Relaxed structures from a DFT study of gaseous SiH3(CH2Ph); name: (benzyl)silane

They can include metastable forms and fragments. An ion may have rearranged or come apart. Learned potentials proposed many of the starting structures.

The neutral form of SiH3(CH2Ph) (7 C, 10 H and 1 Si atoms, singlet), relaxed in ωB97X-D3(BJ):
18
pbc="F F F"
Si -2.312 -1.349 0.387
H -2.069 -1.994 -0.93
H -3.182 -2.238 1.205
H -3.016 -0.058 0.169
C 0.13 1.255 0.549
C 0.909 2.092 -0.251
C 1.777 1.548 -1.2
C 1.857 0.161 -1.34
C 1.076 -0.673 -0.538
C 0.205 -0.139 0.422
C -0.673 -1.04 1.256
H -0.549 1.691 1.289
H 0.837 3.177 -0.132
H 2.389 2.202 -1.827
H 2.534 -0.277 -2.08
H 1.145 -1.759 -0.656
H -0.875 -0.59 2.241
H -0.182 -2.01 1.436

The cation of SiH3(CH2Ph) (7 C, 10 H and 1 Si atoms, charge +1, doublet), relaxed in ωB97X-D3(BJ):
18
pbc="F F F"
Si 1.189 1.855 -1.464
H 1.575 2.275 -2.826
H 0.21 2.762 -0.829
H 2.346 1.587 -0.586
C -1.391 0.088 0.138
C -1.752 -0.316 1.398
C -0.86 -1.111 2.163
C 0.402 -1.501 1.646
C 0.773 -1.103 0.386
C -0.121 -0.308 -0.419
C 0.273 0.134 -1.732
H -2.063 0.702 -0.468
H -2.718 -0.029 1.819
H -1.149 -1.426 3.171
H 1.071 -2.115 2.254
H 1.741 -1.393 -0.031
H -0.562 0.389 -2.401
H 1.037 -0.491 -2.218

The neutral form of SiH2(CH2Ph) (7 C, 9 H and 1 Si atoms, doublet), relaxed in ωB97X-D3(BJ):
17
pbc="F F F"
Si -0.402 -2.876 -0.077
H -1.848 -2.569 -0.277
H -0.091 -2.861 1.381
C 1.037 0.253 0.713
C 0.715 1.49 1.273
C -0.316 2.26 0.73
C -1.02 1.781 -0.377
C -0.697 0.544 -0.934
C 0.34 -0.236 -0.401
C 0.657 -1.596 -0.975
H 1.846 -0.345 1.145
H 1.274 1.855 2.139
H -0.569 3.229 1.167
H -1.828 2.377 -0.812
H -1.255 0.175 -1.801
H 0.438 -1.634 -2.053
H 1.72 -1.846 -0.841

The cation of SiH2(CH2Ph) (7 C, 9 H and 1 Si atoms, charge +1, singlet), relaxed in ωB97X-D3(BJ):
17
pbc="F F F"
Si -0.368 -1.925 -0.104
H -0.143 -2.021 1.344
H -1.496 -2.678 -0.675
C 1.313 0.672 0.345
C 0.642 1.616 1.112
C -0.756 1.796 1.017
C -1.485 1.042 0.122
C -0.822 0.07 -0.681
C 0.604 -0.091 -0.597
C 1.081 -1.407 -1.153
H 2.387 0.514 0.468
H 1.209 2.224 1.824
H -1.25 2.543 1.643
H -2.559 1.199 0
H -1.347 -0.322 -1.565
H 0.888 -1.543 -2.227
H 2.101 -1.69 -0.875

The anion of SiH2(CH2Ph) (7 C, 9 H and 1 Si atoms, charge -1, singlet), relaxed in ωB97X-D3(BJ):
17
pbc="F F F"
Si -1.057 2.944 0.113
H -0.417 2.595 1.469
H 0.268 2.921 -0.669
C 0.342 -0.264 -1.204
C 1.357 -1.204 -1.028
C 1.52 -1.854 0.201
C 0.644 -1.54 1.245
C -0.37 -0.599 1.063
C -0.551 0.065 -0.166
C -1.608 1.098 -0.345
H 0.239 0.251 -2.165
H 2.034 -1.432 -1.859
H 2.317 -2.591 0.342
H 0.756 -2.032 2.218
H -1.038 -0.351 1.894
H -2.485 0.868 0.283
H -1.951 1.124 -1.393
